Relaxed structures: Pbcm CaNb2O4(100) on Pm-3m BaSnO3(100)

1 cell of CaNb2O4(100) on 4 of BaSnO3(100), with [001] along [011]; the film is strained by +0.0% and −1.8% in the plane and +0.4% along its normal. The learned potential PET-MAD placed the film on the substrate, for up to three pairs of terminations. DFT then relaxed up to 6 Å on each side of the interface, with the rest of the substrate held and the rest of the film rigid, and the same atoms of each slab alone.

The strained slab of Pbcm CaNb2O4(100) alone (20 Ca, 40 Nb and 80 O atoms), relaxed in r2SCAN+rVV10:
140
Lattice="4.1233 4.1233 0 -8.2465 8.2465 0 0 0 40.32" pbc="T T F"
Nb -2.256 3.601 6.848
Nb -0.137 5.605 6.848
O -0.289 3.632 7.583
O -2.105 5.574 7.583
O 1.837 5.757 7.583
O -0.106 7.572 7.583
Ca -0.171 1.519 8.598
Ca -2.22 7.689 8.598
Nb -1.197 4.603 9.28
Nb 0.865 6.664 9.28
O -5.452 6.788 10.044
O -7.247 8.584 10.011
O -3.4 8.86 10.013
O -5.196 10.655 10.043
O -1.314 2.657 10.101
O -3.108 4.452 10.127
O 0.714 4.753 10.128
O -1.08 6.547 10.101
Nb -5.323 8.723 10.764
Nb -3.262 10.784 10.764
Ca 1.944 3.519 11.599
Ca -4.342 5.681 11.599
Nb -2.198 3.54 11.786
Nb -0.197 5.663 11.786
O -4.378 7.825 12.497
O -6.268 9.621 12.497
O -2.363 9.839 12.497
O -4.159 11.73 12.497
O -0.244 3.689 12.616
O -2.152 5.514 12.616
O 1.776 5.709 12.617
O -0.05 7.617 12.617
Nb -6.316 7.654 13.355
Nb -4.33 9.793 13.355
Ca -0.203 1.543 13.52
Ca -2.2 7.659 13.52
Nb -1.198 4.601 14.312
Nb 0.863 6.664 14.313
O -5.427 6.773 15.038
O -7.24 8.583 15.01
O -3.404 8.867 15.016
O -5.217 10.679 15.034
O -1.303 2.648 15.147
O -1.092 6.555 15.142
O -3.116 4.462 15.165
O 0.72 4.745 15.167
Nb -5.323 8.724 15.869
Nb -3.262 10.785 15.868
Ca 1.924 3.536 16.66
Ca -4.325 5.668 16.662
Nb -2.192 3.531 16.826
Nb -0.206 5.671 16.827
O -4.36 7.81 17.578
O -6.285 9.641 17.574
O -2.348 9.823 17.577
O -4.172 11.749 17.572
O -0.237 3.684 17.675
O -2.161 5.519 17.672
O 1.775 5.699 17.676
O -0.049 7.627 17.673
Nb -6.316 7.654 18.424
Nb -4.33 9.793 18.424
Ca -0.203 1.543 18.589
Ca -2.2 7.659 18.589
Nb -1.198 4.601 19.381
Nb 0.863 6.664 19.382
O -5.427 6.773 20.107
O -7.24 8.583 20.079
O -3.404 8.867 20.085
O -5.217 10.679 20.103
O -1.303 2.648 20.216
O -3.116 4.462 20.235
O 0.72 4.745 20.236
O -1.092 6.555 20.211
Nb -5.323 8.724 20.938
Nb -3.262 10.785 20.937
Ca 1.924 3.536 21.729
Ca -4.325 5.668 21.731
Nb -2.192 3.531 21.895
Nb -0.206 5.671 21.896
O -4.36 7.81 22.647
O -6.285 9.641 22.643
O -2.348 9.823 22.646
O -4.172 11.749 22.64
O -0.237 3.684 22.744
O -2.161 5.519 22.741
O 1.775 5.699 22.745
O -0.049 7.627 22.742
Nb -6.316 7.654 23.493
Nb -4.33 9.793 23.493
Ca -0.203 1.543 23.658
Ca -2.2 7.659 23.658
Nb -1.198 4.601 24.45
Nb 0.863 6.664 24.451
O -7.24 8.583 25.148
O -5.427 6.773 25.176
O -3.404 8.867 25.154
O -5.217 10.679 25.172
O -1.303 2.648 25.285
O -3.116 4.462 25.304
O 0.72 4.745 25.305
O -1.092 6.555 25.28
Nb -5.323 8.724 26.007
Nb -3.262 10.785 26.006
Ca 1.924 3.536 26.798
Ca -4.325 5.668 26.8
Nb -2.192 3.531 26.964
Nb -0.206 5.671 26.965
O -4.362 7.81 27.705
O -6.279 9.643 27.703
O -2.341 9.831 27.705
O -4.176 11.745 27.702
O -0.25 3.694 27.82
O -2.146 5.511 27.82
O 1.774 5.716 27.82
O -0.047 7.612 27.82
Nb -6.319 7.663 28.537
Nb -4.322 9.789 28.536
Ca -0.207 1.55 28.727
Ca -2.19 7.658 28.727
Nb -1.202 4.599 29.526
Nb 0.86 6.661 29.527
O -5.432 6.784 30.225
O -7.233 8.584 30.217
O -3.403 8.874 30.219
O -5.202 10.677 30.223
O -1.336 2.667 30.265
O -3.13 4.466 30.273
O 0.728 4.729 30.267
O -1.07 6.527 30.267
Nb -5.318 8.731 31.039
Nb -3.255 10.791 31.038
Ca 1.888 3.589 31.718
Ca -4.269 5.633 31.722
O -4.396 7.751 32.796
O -6.234 9.72 32.795
O -2.265 9.875 32.796
O -4.238 11.716 32.792
Nb -6.381 7.737 33.463
Nb -4.251 9.735 33.461

The interface (20 Ba, 20 Ca, 40 Nb, 140 O and 20 Sn atoms), relaxed in r2SCAN+rVV10:
240
Lattice="4.1233 4.1233 0 -8.2465 8.2465 0 0 0 60.48" pbc="T T F"
O 2.059 2.06 6.647
O -2.065 6.183 6.647
O 2.059 6.183 6.647
O -2.065 10.307 6.647
Ba -4.122 4.122 6.771
Ba 0.001 4.122 6.771
Ba -8.245 8.245 6.771
Ba -4.122 8.245 6.771
O 0 2.06 8.708
Sn 2.06 2.059 8.686
O -2.061 4.122 8.708
O 2.062 4.122 8.708
O -4.123 6.183 8.708
Sn -2.063 6.183 8.686
O 0 6.183 8.708
Sn 2.061 6.183 8.686
O -6.184 8.245 8.708
O -2.061 8.245 8.708
O -4.123 10.306 8.708
Sn -2.063 10.306 8.686
O -2.063 2.062 10.757
O 2.061 2.062 10.757
Ba -0.003 4.12 10.786
Ba 4.121 4.12 10.786
O -6.186 6.185 10.757
O -2.063 6.185 10.757
Ba -4.126 8.244 10.786
Ba -0.002 8.244 10.786
Sn -2.062 2.062 12.82
O 0 2.062 12.82
Sn 2.062 2.062 12.82
O -2.062 4.123 12.82
O 2.062 4.123 12.82
Sn -6.185 6.185 12.82
O -4.123 6.185 12.82
Sn -2.062 6.185 12.82
O 0 6.185 12.82
O -6.185 8.246 12.82
O -2.062 8.246 12.82
O -4.123 10.308 12.82
Ba 0 0 14.882
O -2.062 2.062 14.882
O 2.062 2.062 14.882
Ba -4.123 4.123 14.882
Ba 0 4.123 14.882
O -6.185 6.185 14.882
O -2.062 6.185 14.882
Ba -4.123 8.246 14.882
Sn -2.062 2.062 16.943
O 0 2.062 16.943
Sn 2.062 2.062 16.943
O -2.062 4.123 16.943
O 2.062 4.123 16.943
Sn -6.185 6.185 16.943
O -4.123 6.185 16.943
Sn -2.062 6.185 16.943
O 0 6.185 16.943
O -6.185 8.246 16.943
O -2.062 8.246 16.943
O -4.123 10.308 16.943
Ba 0 0 19.005
O -2.062 2.062 19.005
O 2.062 2.062 19.005
Ba -4.123 4.123 19.005
Ba 0 4.123 19.005
O -6.185 6.185 19.005
O -2.062 6.185 19.005
Ba -4.123 8.246 19.005
Sn -2.061 2.061 21.009
O -0.005 2.069 21.082
Sn 2.062 2.062 21.076
O -2.052 4.117 21.084
O 2.054 4.129 21.082
Sn -6.183 6.184 21.08
O -4.117 6.173 21.11
Sn -2.059 6.183 21.08
O 0.007 6.176 21.084
O -2.049 8.24 21.11
O -6.194 8.251 21.112
O -4.127 10.319 21.111
O -2.061 2.061 23.056
Ba 0 4.123 23.086
O 2.002 2.123 23.161
Ba -4.191 4.192 23.172
O -2.002 6.127 23.172
O -6.178 6.179 23.156
Ba -8.175 8.176 23.169
Ba -4.116 8.24 23.247
Sn -2.063 2.063 24.967
O -4.103 6.152 25.225
Sn -2.079 6.203 25.245
O -2.027 8.228 25.226
O -6.2 8.258 25.202
Sn -6.159 10.283 25.22
O -4.133 10.324 25.203
Sn -6.183 6.184 25.255
O 0.011 2.183 25.408
O -1.937 4.128 25.419
O 1.941 4.113 25.409
O -0.004 6.061 25.419
Nb -1.007 3.088 27.163
Nb 1.036 5.131 27.163
O -0.884 5.009 27.929
O -1.183 1.184 27.964
O -2.937 2.938 28.001
O 0.934 3.19 27.96
Ca -0.073 8.319 29.429
Ca -6.086 10.209 29.461
Nb -2.021 2.022 29.634
Nb -0.013 4.137 29.624
O -4.202 6.272 30.424
O -6.076 8.126 30.429
O -2.15 8.325 30.424
O -4.004 10.198 30.429
O -0.048 2.168 30.463
O -1.98 3.994 30.463
O 1.956 4.172 30.463
O 0.13 6.104 30.463
Nb -4.139 8.261 31.173
Nb -2.013 10.259 31.174
Ca -0.01 0.01 31.348
Ca -2.021 6.144 31.349
Nb -1.015 3.079 32.164
Nb 1.045 5.139 32.163
O -3.236 7.358 32.84
O -2.918 11.163 32.84
O -5.013 9.134 32.868
O -1.141 9.387 32.868
O -1.12 1.12 32.985
O -2.932 2.933 33.016
O 0.903 3.221 33.014
O -0.911 5.035 32.987
Nb -5.139 7.199 33.702
Nb -3.077 9.261 33.702
Ca -4.14 4.144 34.496
Ca -6.138 10.258 34.493
Nb -0.021 4.147 34.661
Nb 2.115 6.13 34.66
O -4.176 6.286 35.411
O -6.101 8.117 35.408
O -2.163 8.299 35.411
O -3.987 10.224 35.405
O -0.052 2.16 35.508
O -1.976 3.995 35.506
O 1.959 4.175 35.51
O 0.135 6.103 35.507
Nb -4.145 8.269 36.257
Nb -2.008 10.252 36.258
Ca -0.018 0.019 36.423
Ca -2.015 6.135 36.423
Nb -1.013 3.077 37.215
Nb 1.047 5.139 37.216
O -5.242 5.248 37.94
O -7.056 7.058 37.913
O -3.22 7.343 37.919
O -5.032 9.155 37.937
O -1.119 1.123 38.05
O -0.907 5.031 38.045
O -2.932 2.937 38.068
O 0.904 3.221 38.069
Nb -5.139 7.199 38.771
Nb -3.077 9.261 38.771
Ca -4.14 4.144 39.565
Ca -6.138 10.258 39.562
Nb -0.021 4.147 39.73
Nb 2.115 6.13 39.729
O -4.176 6.286 40.48
O -6.101 8.117 40.477
O -2.163 8.299 40.48
O -3.987 10.224 40.474
O -0.052 2.16 40.578
O -1.976 3.995 40.575
O 1.959 4.175 40.579
O 0.135 6.103 40.576
Nb -4.145 8.269 41.326
Nb -2.008 10.252 41.327
Ca -0.018 0.019 41.492
Ca -2.015 6.135 41.492
Nb -1.013 3.077 42.284
Nb 1.047 5.139 42.285
O -5.242 5.248 43.009
O -7.056 7.058 42.982
O -3.22 7.343 42.988
O -5.032 9.155 43.006
O -1.119 1.123 43.119
O -2.932 2.937 43.137
O 0.904 3.221 43.139
O -0.907 5.031 43.114
Nb -5.139 7.199 43.84
Nb -3.077 9.261 43.84
Ca -4.14 4.144 44.634
Ca -6.138 10.258 44.631
Nb -0.021 4.147 44.799
Nb 2.115 6.13 44.798
O -4.176 6.286 45.549
O -6.101 8.117 45.546
O -2.163 8.299 45.549
O -3.987 10.224 45.543
O -0.052 2.16 45.647
O -1.976 3.995 45.644
O 1.959 4.175 45.648
O 0.135 6.103 45.645
Nb -4.145 8.269 46.395
Nb -2.008 10.252 46.396
Ca -0.018 0.019 46.561
Ca -2.015 6.135 46.561
Nb -1.013 3.077 47.353
Nb 1.047 5.139 47.354
O -5.242 5.246 48.07
O -7.055 7.059 48.063
O -3.217 7.344 48.065
O -5.029 9.157 48.069
O -1.126 1.131 48.191
O -2.928 2.933 48.194
O 0.904 3.225 48.194
O -0.899 5.024 48.188
Nb -5.137 7.201 48.901
Nb -3.075 9.262 48.901
Ca -4.132 4.138 49.697
Ca -6.14 10.27 49.694
Nb -2.009 2.012 49.848
Nb -0.018 4.145 49.847
O -0.065 2.15 50.624
O -1.96 4.005 50.625
O 1.974 4.191 50.624
O 0.119 6.087 50.624
O -4.181 6.296 50.633
O -6.088 8.111 50.63
O -2.165 8.312 50.633
O -3.981 10.217 50.63
Nb -6.139 6.147 51.457
Nb -4.129 8.26 51.456
Ca -0.072 0.076 51.553
Ca -1.954 6.078 51.559
O -5.249 5.261 53.203
O -7.108 7.12 53.188
O -3.159 7.293 53.186
O -5.015 9.151 53.203
Nb -5.134 7.207 53.843
Nb -3.072 9.269 53.843

The strained slab of Pbcm CaNb2O4(100) alone (20 Ca, 40 Nb and 80 O atoms), relaxed in r2SCAN+rVV10:
140
Lattice="4.1233 4.1233 0 -8.2465 8.2465 0 0 0 40.32" pbc="T T F"
Nb -1.013 3.071 6.834
Nb 1.049 5.132 6.834
O -0.884 5.003 7.527
O 2.981 5.262 7.527
O 0.944 3.175 7.586
O 1.153 7.09 7.586
Ca -0.048 8.289 9.143
Ca -6.103 10.22 9.142
Nb -0.012 4.131 9.236
Nb 2.108 6.134 9.236
O -0.051 2.16 10.09
O -1.975 3.981 10.09
O 1.959 4.17 10.09
O 0.138 6.094 10.09
O -4.2 6.269 10.058
O -6.075 8.117 10.057
O -2.152 8.317 10.058
O -4 10.192 10.057
Nb -4.138 8.255 10.81
Nb -2.013 10.254 10.81
Ca 4.113 4.129 10.983
Ca -2.017 6.135 10.984
Nb -1.014 3.071 11.789
Nb 1.048 5.132 11.789
O -3.234 7.35 12.473
O -5.013 9.13 12.499
O -1.139 9.38 12.5
O -2.918 11.159 12.473
O 0.904 3.215 12.642
O -0.907 5.026 12.613
O 3.003 5.238 12.613
O 1.192 7.05 12.642
Nb -5.138 7.193 13.335
Nb -3.077 9.254 13.334
Ca -0.016 8.261 14.128
Ca -6.137 10.252 14.126
Nb -0.02 4.141 14.293
Nb 2.116 6.124 14.292
O -4.175 6.279 15.044
O -6.1 8.111 15.04
O -2.163 8.293 15.043
O -3.987 10.218 15.037
O -0.052 2.154 15.141
O -1.976 3.989 15.138
O 1.96 4.169 15.142
O 0.136 6.097 15.139
Nb -4.144 8.263 15.89
Nb -2.007 10.246 15.89
Ca 4.106 4.136 16.055
Ca -2.014 6.129 16.055
Nb -1.013 3.071 16.847
Nb 1.048 5.133 16.848
O -2.932 11.175 17.546
O -5.242 5.242 17.573
O -3.219 7.337 17.551
O -5.031 9.149 17.569
O -1.118 1.117 17.682
O -2.931 2.931 17.701
O 0.905 3.214 17.702
O -0.907 5.024 17.677
Nb -5.138 7.193 18.404
Nb -3.077 9.254 18.403
Ca -0.016 8.261 19.197
Ca -6.137 10.252 19.195
Nb -0.02 4.141 19.362
Nb 2.116 6.124 19.361
O -4.175 6.279 20.113
O -6.1 8.111 20.109
O -2.163 8.293 20.112
O -3.987 10.218 20.107
O -0.052 2.154 20.21
O -1.976 3.989 20.207
O 1.96 4.169 20.211
O 0.136 6.097 20.208
Nb -4.144 8.263 20.959
Nb -2.007 10.246 20.959
Ca 4.106 4.136 21.124
Ca -2.014 6.129 21.124
Nb -1.013 3.071 21.916
Nb 1.048 5.133 21.917
O -5.242 5.242 22.642
O -3.219 7.337 22.62
O -5.031 9.149 22.638
O -2.932 11.175 22.614
O -0.907 5.024 22.746
O -1.118 1.117 22.751
O -2.931 2.931 22.77
O 0.905 3.214 22.771
Nb -5.138 7.193 23.473
Nb -3.077 9.254 23.472
Ca -0.016 8.261 24.266
Ca -6.137 10.252 24.264
Nb -0.02 4.141 24.431
Nb 2.116 6.124 24.43
O -4.175 6.279 25.182
O -6.1 8.111 25.178
O -2.163 8.293 25.181
O -3.987 10.218 25.176
O -0.052 2.154 25.279
O -1.976 3.989 25.276
O 1.96 4.169 25.28
O 0.136 6.097 25.277
Nb -4.144 8.263 26.028
Nb -2.007 10.246 26.028
Ca 4.106 4.136 26.193
Ca -2.014 6.129 26.193
Nb -1.013 3.071 26.985
Nb 1.048 5.133 26.986
O -3.216 7.337 27.698
O -5.029 9.151 27.701
O -1.118 9.363 27.702
O -2.931 11.176 27.695
O -2.928 2.927 27.826
O 0.905 3.219 27.827
O -0.898 5.018 27.82
O 2.998 5.248 27.823
Nb -5.136 7.195 28.533
Nb -3.075 9.256 28.533
Ca -4.132 4.132 29.329
Ca -6.14 10.264 29.327
Nb -0.018 4.138 29.48
Nb 2.115 6.129 29.48
O -0.065 2.144 30.256
O -1.959 3.998 30.258
O 1.975 4.184 30.257
O 0.12 6.081 30.257
O -4.181 6.29 30.265
O -6.087 8.105 30.263
O -2.165 8.305 30.265
O -3.98 10.211 30.263
Nb -6.138 6.141 31.089
Nb -4.128 8.254 31.089
Ca 4.052 4.193 31.186
Ca -1.953 6.072 31.192
O -5.249 5.255 32.836
O -7.108 7.114 32.821
O -3.159 7.287 32.818
O -5.015 9.145 32.835
Nb -5.133 7.2 33.475
Nb -3.071 9.263 33.475

The interface (20 Ba, 20 Ca, 40 Nb, 140 O and 20 Sn atoms), relaxed in r2SCAN+rVV10:
240
Lattice="4.1233 4.1233 0 -8.2465 8.2465 0 0 0 60.48" pbc="T T F"
O -0.001 2.059 6.658
Sn 2.06 2.06 6.676
O -2.059 4.122 6.658
O 2.064 4.122 6.658
O -4.124 6.182 6.658
Sn -2.063 6.184 6.676
O -0.001 6.182 6.658
Sn 2.06 6.184 6.676
O -6.182 8.245 6.658
O -2.059 8.245 6.658
O -4.124 10.306 6.658
Sn -2.063 10.307 6.676
Ba -0.002 4.12 8.649
Ba -4.125 8.243 8.649
Ba -0.002 8.243 8.649
Ba -4.125 12.366 8.649
O 2.062 2.061 8.703
O -2.062 6.184 8.703
O 2.062 6.184 8.703
O -2.062 10.307 8.703
O 0.001 2.061 10.759
O -2.059 4.122 10.759
O 2.064 4.122 10.759
O -4.122 6.184 10.759
Sn -2.061 6.183 10.765
O 0.001 6.184 10.759
Sn 2.062 6.183 10.765
O -6.183 8.245 10.759
O -2.059 8.245 10.759
Sn -6.184 10.306 10.765
O -4.123 10.308 10.759
Sn -2.061 10.306 10.765
Ba 0 0 12.819
O -2.062 2.062 12.819
O 2.062 2.062 12.819
Ba -4.123 4.123 12.819
Ba 0 4.123 12.819
O -6.185 6.185 12.819
O -2.062 6.185 12.819
Ba -4.123 8.246 12.819
Sn -2.062 2.062 14.881
O 0 2.062 14.881
Sn 2.062 2.062 14.881
O -2.062 4.123 14.881
O 2.062 4.123 14.881
Sn -6.185 6.185 14.881
O -4.123 6.185 14.881
Sn -2.062 6.185 14.881
O 0 6.185 14.881
O -6.185 8.246 14.881
O -2.062 8.246 14.881
O -4.123 10.308 14.881
Ba 0 0 16.942
O -2.062 2.062 16.942
O 2.062 2.062 16.942
Ba -4.123 4.123 16.942
Ba 0 4.123 16.942
O -6.185 6.185 16.942
O -2.062 6.185 16.942
Ba -4.123 8.246 16.942
Sn -2.062 2.062 19.004
O 0 2.062 19.004
Sn 2.062 2.062 19.004
O -2.062 4.123 19.004
O 2.062 4.123 19.004
Sn -6.185 6.185 19.004
O -4.123 6.185 19.004
Sn -2.062 6.185 19.004
O 0 6.185 19.004
O -6.185 8.246 19.004
O -2.062 8.246 19.004
O -4.123 10.308 19.004
Ba -0.02 4.136 21.021
Ba -4.116 8.234 21.039
Ba -0.012 8.254 21.038
Ba -4.11 12.349 21.021
O -2.078 6.195 21.096
O 2.041 6.196 21.062
O -6.173 10.287 21.062
O -2.051 10.291 21.097
O -0.009 2.053 23.085
Sn 2.036 2.068 23.103
O -2.05 4.117 23.138
O 2.055 4.112 23.085
O -0.009 6.157 23.139
Sn 2.069 6.157 23.102
O -6.211 8.236 23.14
O -4.128 10.318 23.139
O -4.127 6.182 23.196
Sn -2.08 6.196 23.189
O -2.063 8.242 23.196
Sn -2.049 10.288 23.19
O 2.012 2.087 25.147
Ba -3.917 3.932 25.054
Ba 0.008 4.079 25.074
Ba 4.08 4.13 25.075
O 2.089 6.133 25.147
Ba -4.313 8.451 25.056
O -1.997 6.088 25.273
O -2.155 10.369 25.274
Nb -3.012 7.083 27.043
Nb -1.161 9.351 27.043
O -3.291 5.171 27.809
O -5.021 7.155 27.847
O -1.086 7.341 27.848
O -3.07 9.074 27.812
Ca 0.058 6.147 29.43
Ca -6.215 8.297 29.43
Nb -4.108 6.129 29.469
Nb -2.111 8.254 29.47
O -1.953 1.96 30.303
O 1.968 2.162 30.303
O 0.092 4.004 30.292
O 4.012 4.207 30.292
O -6.083 6.106 30.33
O -2.133 6.279 30.329
O -4.061 8.102 30.345
O -0.136 8.302 30.344
Nb 0.027 2.019 31.047
Nb 2.027 4.142 31.047
Ca -2.096 4.144 31.226
Ca -4.094 10.266 31.227
Nb -3.099 7.196 32.029
Nb -1.042 9.263 32.029
O 0.9 1.142 32.738
O -0.877 2.92 32.712
O 2.928 3.238 32.712
O 1.15 5.015 32.737
O -3.206 5.242 32.857
O -5.019 7.058 32.884
O -1.18 7.343 32.884
O -2.996 9.156 32.858
Nb 1.024 3.078 33.574
Nb 3.086 5.139 33.573
Ca 0.025 6.137 34.365
Ca -6.224 8.269 34.367
Nb -4.091 6.132 34.531
Nb -2.104 8.272 34.532
O -1.948 1.98 35.277
O 1.987 2.164 35.283
O 0.063 3.995 35.279
O 4 4.177 35.282
O -6.072 6.105 35.378
O -2.136 6.285 35.38
O -4.06 8.12 35.377
O -0.124 8.3 35.381
Nb 0.032 2.008 36.129
Nb 2.018 4.148 36.129
Ca -2.101 4.144 36.294
Ca -4.099 10.26 36.294
Nb -3.097 7.202 37.086
Nb -1.036 9.265 37.087
O 0.921 1.127 37.812
O -0.893 2.937 37.784
O 2.943 3.222 37.79
O 1.131 5.033 37.808
O -3.202 5.249 37.921
O -5.015 7.062 37.94
O -1.179 7.346 37.941
O -2.991 9.156 37.916
Nb 1.024 3.078 38.643
Nb 3.086 5.139 38.642
Ca 0.025 6.137 39.434
Ca -6.224 8.269 39.436
Nb -4.091 6.132 39.6
Nb -2.104 8.272 39.601
O -1.948 1.98 40.346
O 0.063 3.995 40.348
O 1.987 2.164 40.352
O 4 4.177 40.351
O -6.072 6.105 40.447
O -2.136 6.285 40.449
O -4.06 8.12 40.446
O -0.124 8.3 40.45
Nb 0.032 2.008 41.198
Nb 2.018 4.148 41.198
Ca -2.101 4.144 41.363
Ca -4.099 10.26 41.363
Nb -3.097 7.202 42.155
Nb -1.036 9.265 42.156
O 0.921 1.127 42.881
O -0.893 2.937 42.853
O 2.943 3.222 42.859
O 1.131 5.033 42.877
O -3.202 5.249 42.99
O -5.015 7.062 43.009
O -1.179 7.346 43.01
O -2.991 9.156 42.985
Nb 1.024 3.078 43.712
Nb 3.086 5.139 43.711
Ca 0.025 6.137 44.503
Ca -6.224 8.269 44.506
Nb -4.091 6.132 44.669
Nb -2.104 8.272 44.67
O -1.948 1.98 45.415
O 1.987 2.164 45.421
O 0.063 3.995 45.417
O 4 4.177 45.42
O -6.072 6.105 45.516
O -2.136 6.285 45.518
O -4.06 8.12 45.515
O -0.124 8.3 45.519
Nb 0.032 2.008 46.267
Nb 2.018 4.148 46.267
Ca -2.101 4.144 46.432
Ca -4.099 10.26 46.432
Nb -3.097 7.202 47.224
Nb -1.036 9.265 47.225
O 0.921 1.124 47.941
O -0.892 2.938 47.934
O 2.946 3.222 47.936
O 1.134 5.036 47.94
O -3.21 5.256 48.063
O -5.012 7.059 48.065
O -1.179 7.35 48.066
O -2.982 9.149 48.059
Nb 1.026 3.079 48.772
Nb 3.088 5.141 48.772
Ca 0.023 6.149 49.566
Ca -6.216 8.263 49.569
Nb -4.092 6.137 49.719
Nb -2.102 8.27 49.719
O -1.941 1.973 50.502
O 1.982 2.175 50.505
O 0.075 3.99 50.502
O 3.998 4.19 50.504
O -6.088 6.089 50.496
O -2.149 6.275 50.495
O -4.044 8.13 50.497
O -0.11 8.316 50.496
Nb 0.024 2.026 51.328
Nb 2.034 4.139 51.328
Ca -2.155 4.201 51.425
Ca -4.037 10.204 51.431
O 0.914 1.14 53.075
O -0.945 2.999 53.059
O 3.004 3.172 53.057
O 1.148 5.03 53.074
Nb 1.029 3.085 53.714
Nb 3.091 5.148 53.714
